Relaxed surfaces of Y3VO6 (R-3)

Miller indices refer to the conventional cell with roughly a = 9.5 Å, c = 10.9 Å. A slab's termination, or an adsorbate's site, needn't be the most stable one. Unless it was free, the lattice is the bulk crystal's, which may come from another functional.

A (21-31) slab (72 O, 12 V and 36 Y atoms, net moment 24 μB), relaxed in r2SCAN+U with the first 39 atoms held:
120
Lattice="12.9719 0 0 -0.8987 14.2042 0 0 0 24.1556" pbc="T T F"
V 11.684 13.885 6.513
O -0.531 12.286 6.897
O 9.977 13.556 6.903
O 3.393 13.917 6.989
O 9.409 10.036 7.111
O 3.047 10.378 7.079
O 6.458 12.422 7.116
O 0.545 1.055 7.206
O 4.879 4.535 7.38
O 11.396 4.643 7.413
O 8.774 6.103 7.388
O 2.407 6.22 7.421
Y 6.545 5.931 7.636
Y 0.14 6.036 7.614
O 5.572 7.94 7.552
O 11.926 7.869 7.555
Y 3.361 8.279 7.741
Y 7.359 10.574 7.749
Y 1.026 10.818 7.799
Y 4.292 12.186 7.782
Y 9.734 8.029 7.872
Y 7.896 13.969 7.883
Y 2.676 0.379 7.995
V 3.073 4.441 8.005
V 9.539 4.353 7.982
Y 12.279 2.743 8.135
Y 10.541 11.625 8.105
O 10.053 2.418 8.207
Y 5.778 2.571 8.23
O 6.995 0.821 8.356
O 3.492 2.414 8.374
O 7.486 4.026 8.53
O 1.03 4.116 8.51
O 1.436 8.851 8.832
O 1.829 12.374 8.948
O 5.516 10.409 8.986
O 12.097 10.359 9.041
O 8.482 12.023 8.963
O 7.854 8.75 9.082
V 5.957 8.414 9.426
V -0.528 8.456 9.351
O 6.287 6.391 9.746
O -0.172 6.49 9.724
O 4.033 8.071 9.861
O 9.8 4.538 9.966
O 3.315 4.567 9.988
O 10.454 8.124 9.97
O 9.07 0.227 10.121
O 10.882 12.759 10.104
O 4.28 12.876 10.059
O 12.187 2.049 10.208
O 2.468 0.447 10.255
O 5.612 2.194 10.393
Y 6.758 0.18 10.478
Y 9.897 2.257 10.482
Y 7.624 4.84 10.631
Y 0.307 0.056 10.679
Y 3.398 2.395 10.711
Y 1.185 4.966 10.651
V 2.345 12.667 10.848
V 8.833 12.664 10.846
Y 4.421 6.148 11.002
Y 10.919 6.168 10.975
Y 2.187 8.733 10.99
Y 5.276 11.055 11.01
Y 8.684 8.853 11.17
Y 11.808 10.935 11.22
O -0.031 8.931 11.267
O 6.387 9.019 11.422
O 3.103 10.687 11.419
O 9.475 10.871 11.55
O 0.388 12.455 11.634
O 6.792 12.546 11.554
O 8.083 2.937 11.714
O 8.728 6.489 11.727
O 2.277 6.556 11.667
O 1.561 3.082 11.821
O 5.736 4.6 11.934
O 12.299 4.68 11.914
V 12.596 2.703 12.223
V 6.098 2.631 12.326
O 6.452 0.742 12.626
O 10.701 2.446 12.621
O 0.056 0.81 12.66
O 2.822 12.965 12.728
O 9.224 13.357 12.683
O 4.144 2.283 12.859
O 11.041 7.04 13.062
O 4.533 6.983 13.154
O 2.061 8.698 13.303
O 11.562 10.288 13.329
Y -0.224 8.526 13.425
Y 6.205 8.362 13.511
O 8.567 8.478 13.493
V 8.943 6.697 13.562
Y 7.094 13.611 13.613
V 2.486 6.679 13.658
Y 2.946 10.752 13.693
Y 8.777 3.058 13.81
Y 9.809 11.473 13.838
Y 4.584 0.278 13.913
Y 11.196 0.607 13.947
Y 0.445 13.148 13.914
Y 2.187 2.831 13.953
Y 5.387 5.028 14.037
Y 12.006 5.16 14.032
O 6.61 3.23 14.126
O -0.012 3.2 14.198
O 7.148 6.4 14.152
O 3.142 4.905 14.254
O 9.675 5.13 14.272
O 0.664 6.558 14.262
O 5.043 10.034 14.282
O 2.53 0.752 14.606
O 9.131 1.086 14.556
O 11.245 12.988 14.57
O 1.34 11.452 14.73
O 7.794 11.726 14.689
O 5.186 13.072 14.761
V 5.997 11.408 15.259

A (21-31) slab with OH added as an adsorbate (1 H, 73 O, 12 V and 36 Y atoms, net moment 23 μB), relaxed in r2SCAN+U with the first 39 atoms held:
122
Lattice="12.9719 0 0 -0.8987 14.2042 0 0 0 24.1556" pbc="T T F"
V 11.684 13.885 6.513
O -0.531 12.286 6.897
O 9.977 13.556 6.903
O 3.393 13.917 6.989
O 9.409 10.036 7.111
O 3.047 10.378 7.079
O 6.458 12.422 7.116
O 0.545 1.055 7.206
O 4.879 4.535 7.38
O 11.396 4.643 7.413
O 8.774 6.103 7.388
O 2.407 6.22 7.421
Y 6.545 5.931 7.636
Y 0.14 6.036 7.614
O 5.572 7.94 7.552
O 11.926 7.869 7.555
Y 3.361 8.279 7.741
Y 7.359 10.574 7.749
Y 1.026 10.818 7.799
Y 4.292 12.186 7.782
Y 9.734 8.029 7.872
Y 7.896 13.969 7.883
Y 2.676 0.379 7.995
V 3.073 4.441 8.005
V 9.539 4.353 7.982
Y 12.279 2.743 8.135
Y 10.541 11.625 8.105
O 10.053 2.418 8.207
Y 5.778 2.571 8.23
O 6.995 0.821 8.356
O 3.492 2.414 8.374
O 7.486 4.026 8.53
O 1.03 4.116 8.51
O 1.436 8.851 8.832
O 1.829 12.374 8.948
O 5.516 10.409 8.986
O 12.097 10.359 9.041
O 8.482 12.023 8.963
O 7.854 8.75 9.082
V -0.529 8.445 9.357
V 5.958 8.41 9.43
O 6.275 6.388 9.744
O -0.189 6.487 9.731
O 4.034 8.068 9.861
O 9.795 4.526 9.966
O 3.298 4.567 9.995
O 10.472 8.129 9.957
O 9.064 0.208 10.13
O 10.881 12.774 10.109
O 4.279 12.882 10.06
O 12.193 2.064 10.209
O 2.456 0.442 10.254
O 5.569 2.159 10.397
Y 6.751 0.192 10.474
Y 9.88 2.255 10.45
Y 0.297 0.084 10.699
Y 3.366 2.4 10.7
Y 7.664 4.906 10.672
Y 1.157 4.976 10.669
V 2.337 12.671 10.845
V 8.84 12.652 10.843
Y 4.422 6.139 11.006
Y 10.869 6.159 11.012
Y 2.194 8.73 10.988
Y 5.278 11.056 10.985
Y 8.692 8.828 11.156
Y 11.824 10.938 11.204
O -0.008 8.952 11.278
O 6.37 9.032 11.433
O 3.115 10.689 11.438
O 8.029 2.881 11.634
O 9.506 10.88 11.564
O 0.4 12.466 11.636
O 6.793 12.54 11.567
O 2.286 6.56 11.673
O 8.702 6.607 11.694
O 1.537 3.08 11.834
O 5.753 4.608 11.949
O 12.28 4.689 11.948
V 12.556 2.74 12.244
V 6.064 2.637 12.305
O 10.681 2.313 12.566
O 6.45 0.733 12.655
O 0.08 0.805 12.695
O 2.83 12.966 12.74
O 9.209 13.307 12.719
O 4.115 2.248 12.847
O 11.08 7.133 13.02
O 4.58 6.98 13.158
O 2.1 8.706 13.316
O 11.606 10.336 13.33
Y -0.198 8.548 13.448
Y 6.297 8.301 13.512
O 8.58 8.568 13.465
O 9.668 4.97 13.64
Y 7.122 13.655 13.564
Y 8.756 3.001 13.699
V 2.501 6.666 13.661
V 9.134 6.812 13.702
Y 2.936 10.743 13.698
Y 9.829 11.412 13.818
Y 4.549 0.303 13.897
Y 0.427 13.142 13.898
Y 11.209 0.586 13.955
Y 2.146 2.851 13.951
O 6.595 3.211 14.111
Y 5.45 5.058 14.062
Y 11.914 5.246 14.098
O -0.069 3.25 14.211
O 3.18 4.895 14.247
O 0.687 6.561 14.225
O 7.228 6.448 14.269
O 5.078 9.993 14.448
O 2.52 0.754 14.61
O 9.141 1.041 14.569
O 11.238 12.947 14.573
O 1.345 11.437 14.718
O 7.71 11.717 14.748
O 5.214 12.956 14.743
V 6.003 11.373 15.138
O 10.125 6.803 15.399
H 9.571 6.445 16.101

A (21-31) slab with OH added as an adsorbate (1 H, 73 O, 12 V and 36 Y atoms, net moment 23 μB), relaxed in r2SCAN+U with the first 39 atoms held:
122
Lattice="12.9719 0 0 -0.8987 14.2042 0 0 0 24.1556" pbc="T T F"
V 11.684 13.885 6.513
O -0.531 12.286 6.897
O 9.977 13.556 6.903
O 3.393 13.917 6.989
O 9.409 10.036 7.111
O 3.047 10.378 7.079
O 6.458 12.422 7.116
O 0.545 1.055 7.206
O 4.879 4.535 7.38
O 11.396 4.643 7.413
O 8.774 6.103 7.388
O 2.407 6.22 7.421
Y 6.545 5.931 7.636
Y 0.14 6.036 7.614
O 5.572 7.94 7.552
O 11.926 7.869 7.555
Y 3.361 8.279 7.741
Y 7.359 10.574 7.749
Y 1.026 10.818 7.799
Y 4.292 12.186 7.782
Y 9.734 8.029 7.872
Y 7.896 13.969 7.883
Y 2.676 0.379 7.995
V 3.073 4.441 8.005
V 9.539 4.353 7.982
Y 12.279 2.743 8.135
Y 10.541 11.625 8.105
O 10.053 2.418 8.207
Y 5.778 2.571 8.23
O 6.995 0.821 8.356
O 3.492 2.414 8.374
O 7.486 4.026 8.53
O 1.03 4.116 8.51
O 1.436 8.851 8.832
O 1.829 12.374 8.948
O 5.516 10.409 8.986
O 12.097 10.359 9.041
O 8.482 12.023 8.963
O 7.854 8.75 9.082
V -0.528 8.446 9.357
V 5.958 8.41 9.43
O 6.275 6.388 9.744
O -0.187 6.486 9.73
O 4.034 8.068 9.862
O 9.796 4.526 9.965
O 3.298 4.568 9.995
O 10.472 8.129 9.956
O 9.063 0.208 10.129
O 10.881 12.773 10.108
O 4.278 12.883 10.058
O 12.192 2.064 10.209
O 2.455 0.441 10.253
O 5.568 2.16 10.396
Y 6.752 0.193 10.474
Y 9.88 2.255 10.451
Y 0.295 0.083 10.698
Y 3.365 2.4 10.7
Y 7.665 4.909 10.674
Y 1.157 4.975 10.669
V 2.339 12.673 10.843
V 8.84 12.65 10.842
Y 4.422 6.138 11.007
Y 10.871 6.159 11.007
Y 2.193 8.728 10.99
Y 5.277 11.054 10.984
Y 8.691 8.825 11.155
Y 11.824 10.938 11.206
O -0.01 8.949 11.279
O 6.372 9.032 11.433
O 3.114 10.689 11.439
O 8.029 2.883 11.636
O 9.506 10.878 11.561
O 0.4 12.466 11.636
O 6.789 12.539 11.566
O 2.284 6.559 11.673
O 8.707 6.605 11.694
O 1.537 3.081 11.835
O 5.755 4.609 11.95
O 12.28 4.689 11.951
V 12.556 2.738 12.245
V 6.063 2.639 12.305
O 10.68 2.316 12.568
O 6.451 0.734 12.655
O 0.076 0.804 12.695
O 2.828 12.97 12.74
O 9.207 13.306 12.716
O 4.115 2.25 12.844
O 11.074 7.126 13.017
O 4.579 6.984 13.156
O 2.094 8.707 13.317
O 11.599 10.33 13.329
Y 6.296 8.299 13.515
Y -0.203 8.546 13.451
O 8.588 8.565 13.463
Y 7.12 13.648 13.561
Y 8.753 2.999 13.704
O 9.661 4.97 13.68
V 2.497 6.662 13.661
V 9.147 6.816 13.706
Y 2.932 10.745 13.698
Y 9.827 11.411 13.818
Y 4.548 0.307 13.896
Y 0.428 13.149 13.899
Y 11.206 0.585 13.955
Y 2.149 2.855 13.953
O 6.591 3.209 14.113
Y 5.458 5.065 14.066
Y 11.917 5.241 14.101
O -0.068 3.246 14.213
O 3.179 4.898 14.249
O 0.684 6.56 14.23
O 7.217 6.453 14.274
O 5.072 9.991 14.453
O 2.523 0.758 14.613
O 9.137 1.037 14.568
O 11.233 12.945 14.57
O 1.34 11.443 14.719
O 7.705 11.709 14.743
O 5.211 12.956 14.745
V 5.995 11.372 15.139
O 10.149 6.855 15.394
H 9.614 6.564 16.139

A (21-31) slab with O added as an adsorbate (73 O, 12 V and 36 Y atoms, net moment 22 μB), relaxed in r2SCAN+U with the first 39 atoms held:
121
Lattice="12.9719 0 0 -0.8987 14.2042 0 0 0 24.1556" pbc="T T F"
V 11.684 13.885 6.513
O -0.531 12.286 6.897
O 9.977 13.556 6.903
O 3.393 13.917 6.989
O 9.409 10.036 7.111
O 3.047 10.378 7.079
O 6.458 12.422 7.116
O 0.545 1.055 7.206
O 4.879 4.535 7.38
O 11.396 4.643 7.413
O 8.774 6.103 7.388
O 2.407 6.22 7.421
Y 6.545 5.931 7.636
Y 0.14 6.036 7.614
O 5.572 7.94 7.552
O 11.926 7.869 7.555
Y 3.361 8.279 7.741
Y 7.359 10.574 7.749
Y 1.026 10.818 7.799
Y 4.292 12.186 7.782
Y 9.734 8.029 7.872
Y 7.896 13.969 7.883
Y 2.676 0.379 7.995
V 3.073 4.441 8.005
V 9.539 4.353 7.982
Y 12.279 2.743 8.135
Y 10.541 11.625 8.105
O 10.053 2.418 8.207
Y 5.778 2.571 8.23
O 6.995 0.821 8.356
O 3.492 2.414 8.374
O 7.486 4.026 8.53
O 1.03 4.116 8.51
O 1.436 8.851 8.832
O 1.829 12.374 8.948
O 5.516 10.409 8.986
O 12.097 10.359 9.041
O 8.482 12.023 8.963
O 7.854 8.75 9.082
V -0.527 8.442 9.357
V 5.96 8.411 9.429
O 6.268 6.388 9.74
O -0.178 6.484 9.733
O 4.028 8.058 9.856
O 9.82 4.524 9.96
O 3.296 4.56 10.001
O 10.487 8.133 9.958
O 9.058 0.219 10.135
O 10.883 12.779 10.102
O 4.269 12.88 10.054
O 12.197 2.076 10.234
O 2.461 0.441 10.252
O 5.584 2.17 10.399
Y 6.744 0.184 10.469
Y 9.874 2.271 10.452
Y 0.302 0.067 10.685
Y 3.379 2.397 10.692
Y 7.683 4.942 10.677
Y 1.156 4.975 10.661
V 8.834 12.645 10.837
V 2.341 12.664 10.839
Y 4.428 6.14 11.014
Y 10.855 6.186 11.038
Y 2.189 8.713 10.987
Y 5.27 11.046 10.983
Y 8.684 8.793 11.178
Y 11.819 10.927 11.207
O -0.012 8.938 11.285
O 6.343 9.028 11.411
O 3.099 10.682 11.422
O 9.513 10.876 11.533
O 0.395 12.468 11.641
O 6.774 12.539 11.565
O 8.076 2.938 11.691
O 2.285 6.543 11.682
O 8.742 6.585 11.664
O 1.505 3.045 11.826
O 12.283 4.653 11.941
O 5.766 4.615 11.959
V 6.091 2.656 12.314
V 12.565 2.71 12.261
O 6.445 0.747 12.639
O 10.748 2.366 12.576
O 0.045 0.796 12.682
O 2.842 12.954 12.732
O 9.178 13.28 12.711
O 4.124 2.256 12.834
O 11.093 7.085 13.092
O 4.585 6.987 13.158
O 2.101 8.698 13.313
O 11.589 10.305 13.321
O 8.515 8.715 13.43
Y 6.314 8.352 13.506
Y -0.202 8.536 13.459
Y 7.108 13.667 13.557
V 2.519 6.67 13.67
Y 2.926 10.738 13.683
Y 8.777 3.074 13.778
Y 9.762 11.305 13.783
Y 4.55 0.296 13.884
Y 11.184 0.513 13.939
Y 2.213 2.852 13.948
Y 0.409 13.122 13.907
V 9.137 6.897 14.002
O -0.008 3.192 14.139
O 6.602 3.228 14.122
O 9.748 4.99 14.057
Y 5.476 5.095 14.072
Y 11.977 5.199 14.066
O 3.206 4.891 14.256
O 7.238 6.484 14.255
O 0.712 6.555 14.264
O 5.06 10.036 14.424
O 9.144 1.066 14.534
O 11.21 12.893 14.537
O 2.523 0.75 14.595
O 1.334 11.43 14.72
O 7.684 11.755 14.768
O 5.199 12.994 14.752
V 5.981 11.406 15.147
O 9.704 7.301 15.442

A (21-31) slab with O added as an adsorbate (73 O, 12 V and 36 Y atoms, net moment 22 μB), relaxed in r2SCAN+U with the first 39 atoms held:
121
Lattice="12.9719 0 0 -0.8987 14.2042 0 0 0 24.1556" pbc="T T F"
V 11.684 13.885 6.513
O -0.531 12.286 6.897
O 9.977 13.556 6.903
O 3.393 13.917 6.989
O 9.409 10.036 7.111
O 3.047 10.378 7.079
O 6.458 12.422 7.116
O 0.545 1.055 7.206
O 4.879 4.535 7.38
O 11.396 4.643 7.413
O 8.774 6.103 7.388
O 2.407 6.22 7.421
Y 6.545 5.931 7.636
Y 0.14 6.036 7.614
O 5.572 7.94 7.552
O 11.926 7.869 7.555
Y 3.361 8.279 7.741
Y 7.359 10.574 7.749
Y 1.026 10.818 7.799
Y 4.292 12.186 7.782
Y 9.734 8.029 7.872
Y 7.896 13.969 7.883
Y 2.676 0.379 7.995
V 3.073 4.441 8.005
V 9.539 4.353 7.982
Y 12.279 2.743 8.135
Y 10.541 11.625 8.105
O 10.053 2.418 8.207
Y 5.778 2.571 8.23
O 6.995 0.821 8.356
O 3.492 2.414 8.374
O 7.486 4.026 8.53
O 1.03 4.116 8.51
O 1.436 8.851 8.832
O 1.829 12.374 8.948
O 5.516 10.409 8.986
O 12.097 10.359 9.041
O 8.482 12.023 8.963
O 7.854 8.75 9.082
V -0.529 8.441 9.354
V 5.957 8.411 9.426
O 6.262 6.39 9.738
O -0.185 6.487 9.732
O 4.028 8.067 9.862
O 9.822 4.524 9.963
O 3.302 4.568 9.993
O 10.484 8.14 9.961
O 9.06 0.215 10.135
O 10.878 12.762 10.107
O 4.275 12.88 10.055
O 12.193 2.049 10.208
O 2.463 0.44 10.255
O 5.586 2.169 10.399
Y 6.749 0.188 10.469
Y 9.882 2.267 10.462
Y 0.298 0.062 10.677
Y 3.379 2.4 10.699
Y 7.677 4.929 10.665
Y 1.159 4.977 10.659
V 8.836 12.646 10.843
V 2.338 12.666 10.84
Y 4.425 6.139 11.004
Y 10.847 6.186 11.043
Y 2.185 8.72 10.987
Y 5.272 11.056 10.984
Y 8.688 8.788 11.169
Y 11.812 10.924 11.207
O -0.023 8.929 11.29
O 6.351 9.03 11.424
O 3.105 10.68 11.431
O 8.726 6.58 11.636
O 9.501 10.878 11.567
O 0.398 12.454 11.632
O 6.785 12.541 11.57
O 8.061 2.932 11.68
O 2.289 6.552 11.682
O 1.552 3.084 11.832
O 12.285 4.681 11.943
O 5.754 4.614 11.956
V 12.581 2.707 12.227
V 6.09 2.65 12.309
O 6.455 0.743 12.644
O 10.696 2.374 12.59
O 0.066 0.791 12.669
O 2.838 12.958 12.733
O 9.205 13.32 12.713
O 4.134 2.258 12.848
O 11.044 7.1 13.131
O 4.593 6.975 13.171
O 2.094 8.695 13.323
O 11.596 10.323 13.336
O 8.526 8.591 13.441
Y 6.291 8.331 13.488
Y -0.218 8.533 13.457
Y 7.127 13.677 13.558
V 2.502 6.669 13.667
Y 2.924 10.74 13.688
Y 8.783 3.061 13.756
Y 9.817 11.409 13.813
Y 4.557 0.3 13.886
Y 0.423 13.14 13.895
Y 11.206 0.595 13.951
Y 2.177 2.843 13.951
O 9.706 5.039 14.023
V 9.079 6.863 14.021
O 6.608 3.226 14.122
Y 5.43 5.047 14.061
Y 11.986 5.166 14.056
O -0.027 3.191 14.207
O 0.695 6.546 14.247
O 3.188 4.892 14.258
O 7.263 6.443 14.251
O 5.078 10.023 14.409
O 2.529 0.746 14.596
O 9.142 1.074 14.559
O 11.23 12.951 14.561
O 1.338 11.442 14.718
O 5.221 12.984 14.747
O 7.711 11.744 14.75
V 6.003 11.395 15.126
O 9.603 7.255 15.475

A (21-31) slab with O added as an adsorbate (73 O, 12 V and 36 Y atoms, net moment 22 μB), relaxed in r2SCAN+U with the first 39 atoms held:
121
Lattice="12.9719 0 0 -0.8987 14.2042 0 0 0 24.1556" pbc="T T F"
V 11.684 13.885 6.513
O -0.531 12.286 6.897
O 9.977 13.556 6.903
O 3.393 13.917 6.989
O 9.409 10.036 7.111
O 3.047 10.378 7.079
O 6.458 12.422 7.116
O 0.545 1.055 7.206
O 4.879 4.535 7.38
O 11.396 4.643 7.413
O 8.774 6.103 7.388
O 2.407 6.22 7.421
Y 6.545 5.931 7.636
Y 0.14 6.036 7.614
O 5.572 7.94 7.552
O 11.926 7.869 7.555
Y 3.361 8.279 7.741
Y 7.359 10.574 7.749
Y 1.026 10.818 7.799
Y 4.292 12.186 7.782
Y 9.734 8.029 7.872
Y 7.896 13.969 7.883
Y 2.676 0.379 7.995
V 3.073 4.441 8.005
V 9.539 4.353 7.982
Y 12.279 2.743 8.135
Y 10.541 11.625 8.105
O 10.053 2.418 8.207
Y 5.778 2.571 8.23
O 6.995 0.821 8.356
O 3.492 2.414 8.374
O 7.486 4.026 8.53
O 1.03 4.116 8.51
O 1.436 8.851 8.832
O 1.829 12.374 8.948
O 5.516 10.409 8.986
O 12.097 10.359 9.041
O 8.482 12.023 8.963
O 7.854 8.75 9.082
V -0.529 8.442 9.357
V 5.963 8.414 9.433
O 6.27 6.385 9.743
O -0.174 6.482 9.731
O 4.024 8.056 9.854
O 9.802 4.508 9.974
O 3.305 4.561 9.994
O 10.485 8.123 9.954
O 4.277 12.881 10.041
O 9.049 0.216 10.136
O 10.881 12.777 10.105
O 12.185 2.041 10.207
O 2.474 0.445 10.252
Y 6.749 0.169 10.47
O 5.62 2.209 10.458
Y 9.882 2.259 10.452
Y 0.305 0.061 10.681
Y 3.375 2.403 10.686
Y 1.156 4.968 10.666
Y 7.681 4.955 10.678
V 8.834 12.642 10.839
V 2.342 12.656 10.836
Y 4.423 6.15 11.007
Y 10.864 6.177 11.035
Y 2.18 8.71 10.984
Y 5.263 11.04 10.984
Y 8.683 8.79 11.186
Y 11.822 10.925 11.211
O -0.017 8.934 11.28
O 6.336 9.024 11.404
O 3.094 10.675 11.412
O 9.517 10.873 11.511
O 0.412 12.458 11.642
O 6.76 12.546 11.571
O 8.002 2.919 11.7
O 2.284 6.541 11.681
O 8.741 6.584 11.683
O 1.568 3.054 11.835
O 12.288 4.639 11.933
O 5.755 4.593 11.961
V 12.581 2.69 12.239
V 6.098 2.659 12.353
O 6.452 0.775 12.633
O 10.684 2.332 12.582
O 0.04 0.766 12.677
O 2.888 12.943 12.704
O 9.158 13.253 12.717
O 4.228 2.278 12.807
O 4.589 6.995 13.141
O 11.126 7.06 13.061
O 2.089 8.696 13.314
O 11.585 10.294 13.315
O 8.507 8.84 13.428
Y 6.346 8.387 13.528
Y -0.222 8.512 13.457
Y 7.114 13.661 13.572
V 2.508 6.678 13.669
Y 2.919 10.728 13.679
Y 8.876 3.053 13.752
Y 9.715 11.224 13.766
Y 4.548 0.268 13.881
Y 11.18 0.486 13.932
Y 0.378 13.123 13.906
Y 2.185 2.885 13.959
O 6.586 3.179 13.997
V 9.196 6.916 14.018
O 9.775 4.947 14.109
Y 5.472 5.174 14.059
Y 11.989 5.17 14.076
O 0.018 3.201 14.196
O 3.222 4.903 14.263
O 0.725 6.548 14.272
O 7.189 6.511 14.278
O 5.046 10.063 14.436
O 2.537 0.773 14.545
O 11.207 12.868 14.529
O 9.134 1.053 14.561
O 1.367 11.477 14.729
O 7.663 11.767 14.788
O 5.201 13.033 14.775
V 5.96 11.429 15.172
O 9.808 7.359 15.436

A (21-31) slab with O2H added as an adsorbate (1 H, 74 O, 12 V and 36 Y atoms, net moment 23 μB), relaxed in r2SCAN+U with the first 39 atoms held:
123
Lattice="12.9719 0 0 -0.8987 14.2042 0 0 0 24.1556" pbc="T T F"
V 11.684 13.885 6.513
O -0.531 12.286 6.897
O 9.977 13.556 6.903
O 3.393 13.917 6.989
O 9.409 10.036 7.111
O 3.047 10.378 7.079
O 6.458 12.422 7.116
O 0.545 1.055 7.206
O 4.879 4.535 7.38
O 11.396 4.643 7.413
O 8.774 6.103 7.388
O 2.407 6.22 7.421
Y 6.545 5.931 7.636
Y 0.14 6.036 7.614
O 5.572 7.94 7.552
O 11.926 7.869 7.555
Y 3.361 8.279 7.741
Y 7.359 10.574 7.749
Y 1.026 10.818 7.799
Y 4.292 12.186 7.782
Y 9.734 8.029 7.872
Y 7.896 13.969 7.883
Y 2.676 0.379 7.995
V 3.073 4.441 8.005
V 9.539 4.353 7.982
Y 12.279 2.743 8.135
Y 10.541 11.625 8.105
O 10.053 2.418 8.207
Y 5.778 2.571 8.23
O 6.995 0.821 8.356
O 3.492 2.414 8.374
O 7.486 4.026 8.53
O 1.03 4.116 8.51
O 1.436 8.851 8.832
O 1.829 12.374 8.948
O 5.516 10.409 8.986
O 12.097 10.359 9.041
O 8.482 12.023 8.963
O 7.854 8.75 9.082
V -0.529 8.445 9.355
V 5.958 8.413 9.428
O 6.281 6.392 9.744
O -0.178 6.486 9.729
O 4.03 8.066 9.859
O 9.806 4.535 9.966
O 3.306 4.564 9.993
O 10.47 8.123 9.959
O 9.062 0.216 10.136
O 10.883 12.766 10.107
O 4.275 12.88 10.053
O 12.192 2.052 10.21
O 2.463 0.44 10.255
O 5.588 2.168 10.397
Y 6.748 0.186 10.47
Y 9.886 2.263 10.465
Y 0.301 0.068 10.685
Y 3.381 2.398 10.701
Y 7.668 4.914 10.668
Y 1.166 4.97 10.663
V 2.341 12.666 10.842
V 8.839 12.651 10.84
Y 4.428 6.142 11.004
Y 10.885 6.17 11.01
Y 2.183 8.72 10.99
Y 5.27 11.053 10.984
Y 8.686 8.823 11.164
Y 11.825 10.926 11.213
O -0.026 8.924 11.287
O 6.356 9.031 11.417
O 3.104 10.682 11.43
O 9.509 10.877 11.549
O 0.402 12.457 11.64
O 6.785 12.537 11.565
O 8.063 2.93 11.68
O 2.292 6.554 11.667
O 8.729 6.566 11.739
O 1.552 3.078 11.834
O 5.758 4.608 11.946
O 12.283 4.673 11.936
V 12.578 2.714 12.239
V 6.088 2.646 12.313
O 6.456 0.738 12.644
O 10.693 2.357 12.594
O 0.063 0.791 12.68
O 2.843 12.959 12.733
O 9.199 13.302 12.713
O 4.134 2.25 12.844
O 11.048 7.086 13.06
O 4.58 6.99 13.153
O 2.08 8.705 13.318
O 11.591 10.304 13.333
O 8.538 8.629 13.41
Y 6.301 8.331 13.503
Y -0.222 8.512 13.472
Y 7.121 13.663 13.559
V 2.524 6.662 13.654
V 9.112 6.809 13.746
Y 2.919 10.739 13.691
Y 8.782 3.041 13.761
Y 9.802 11.375 13.806
Y 4.555 0.3 13.89
Y 11.2 0.569 13.946
Y 0.422 13.144 13.903
Y 2.184 2.854 13.952
O 9.695 5.025 14.034
O 6.609 3.219 14.119
Y 5.465 5.071 14.058
Y 11.989 5.187 14.089
O -0.02 3.21 14.213
O 0.722 6.533 14.219
O 7.219 6.453 14.215
O 3.2 4.895 14.253
O 5.064 10.024 14.432
O 2.528 0.751 14.602
O 9.14 1.056 14.564
O 11.223 12.926 14.557
O 1.347 11.458 14.734
O 7.698 11.73 14.747
O 5.222 12.992 14.764
V 5.987 11.397 15.141
O 9.682 7.332 15.483
O 11.086 6.948 15.741
H 11.107 7.053 16.7

A (21-31) slab with O2H added as an adsorbate (1 H, 74 O, 12 V and 36 Y atoms, net moment 23 μB), relaxed in r2SCAN+U with the first 39 atoms held:
123
Lattice="12.9719 0 0 -0.8987 14.2042 0 0 0 24.1556" pbc="T T F"
V 11.684 13.885 6.513
O -0.531 12.286 6.897
O 9.977 13.556 6.903
O 3.393 13.917 6.989
O 9.409 10.036 7.111
O 3.047 10.378 7.079
O 6.458 12.422 7.116
O 0.545 1.055 7.206
O 4.879 4.535 7.38
O 11.396 4.643 7.413
O 8.774 6.103 7.388
O 2.407 6.22 7.421
Y 6.545 5.931 7.636
Y 0.14 6.036 7.614
O 5.572 7.94 7.552
O 11.926 7.869 7.555
Y 3.361 8.279 7.741
Y 7.359 10.574 7.749
Y 1.026 10.818 7.799
Y 4.292 12.186 7.782
Y 9.734 8.029 7.872
Y 7.896 13.969 7.883
Y 2.676 0.379 7.995
V 3.073 4.441 8.005
V 9.539 4.353 7.982
Y 12.279 2.743 8.135
Y 10.541 11.625 8.105
O 10.053 2.418 8.207
Y 5.778 2.571 8.23
O 6.995 0.821 8.356
O 3.492 2.414 8.374
O 7.486 4.026 8.53
O 1.03 4.116 8.51
O 1.436 8.851 8.832
O 1.829 12.374 8.948
O 5.516 10.409 8.986
O 12.097 10.359 9.041
O 8.482 12.023 8.963
O 7.854 8.75 9.082
V -0.529 8.449 9.358
V 5.96 8.414 9.428
O -0.164 6.488 9.728
O 6.287 6.392 9.75
O 4.031 8.07 9.865
O 10.464 8.114 9.949
O 9.788 4.517 9.963
O 3.31 4.574 9.996
O 4.279 12.882 10.048
O 9.06 0.207 10.137
O 10.887 12.779 10.106
O 12.19 2.053 10.207
O 2.468 0.444 10.254
O 5.584 2.174 10.401
Y 6.75 0.191 10.476
Y 9.882 2.251 10.461
Y 0.305 0.082 10.694
Y 3.379 2.401 10.702
Y 7.662 4.893 10.668
Y 1.17 4.969 10.669
V 8.84 12.645 10.842
V 2.34 12.672 10.843
Y 4.43 6.155 11.015
Y 10.893 6.151 10.971
Y 2.168 8.718 10.996
Y 5.258 11.057 10.981
Y 8.705 8.824 11.173
Y 11.843 10.949 11.202
O -0.032 8.938 11.277
O 6.365 9.039 11.425
O 3.094 10.675 11.429
O 9.521 10.868 11.541
O 0.419 12.474 11.643
O 6.779 12.533 11.566
O 8.042 2.903 11.662
O 2.296 6.552 11.688
O 1.544 3.069 11.831
O 8.732 6.553 11.762
O 12.278 4.662 11.927
O 5.753 4.619 11.96
V 12.562 2.714 12.243
V 6.075 2.643 12.32
O 10.682 2.318 12.581
O 6.451 0.738 12.657
O 0.061 0.785 12.695
O 2.873 12.954 12.723
O 9.195 13.274 12.721
O 4.128 2.255 12.851
O 11.057 7.09 12.946
O 4.625 7.001 13.176
O 2.06 8.702 13.334
O 11.65 10.392 13.315
O 8.552 8.673 13.447
Y 6.32 8.383 13.502
Y -0.28 8.526 13.481
Y 7.115 13.644 13.564
Y 8.769 3.001 13.745
V 2.476 6.685 13.674
V 9.078 6.788 13.718
Y 2.91 10.738 13.693
Y 9.803 11.344 13.808
Y 4.543 0.297 13.898
O 9.698 4.94 13.936
Y 0.394 13.134 13.92
Y 11.19 0.55 13.953
Y 2.159 2.852 13.952
O 6.597 3.238 14.123
Y 5.429 5.07 14.056
Y 11.923 5.205 14.076
O -0.04 3.232 14.204
O 3.196 4.905 14.25
O 7.328 6.483 14.23
O 0.683 6.55 14.244
O 5.058 10.034 14.427
O 2.511 0.751 14.595
O 9.133 1.023 14.574
O 11.207 12.92 14.59
O 1.383 11.495 14.771
O 7.681 11.714 14.757
O 5.216 12.999 14.784
V 5.973 11.403 15.163
O 10.228 6.914 15.333
O 10.913 8.226 15.418
H 11.064 8.265 16.373
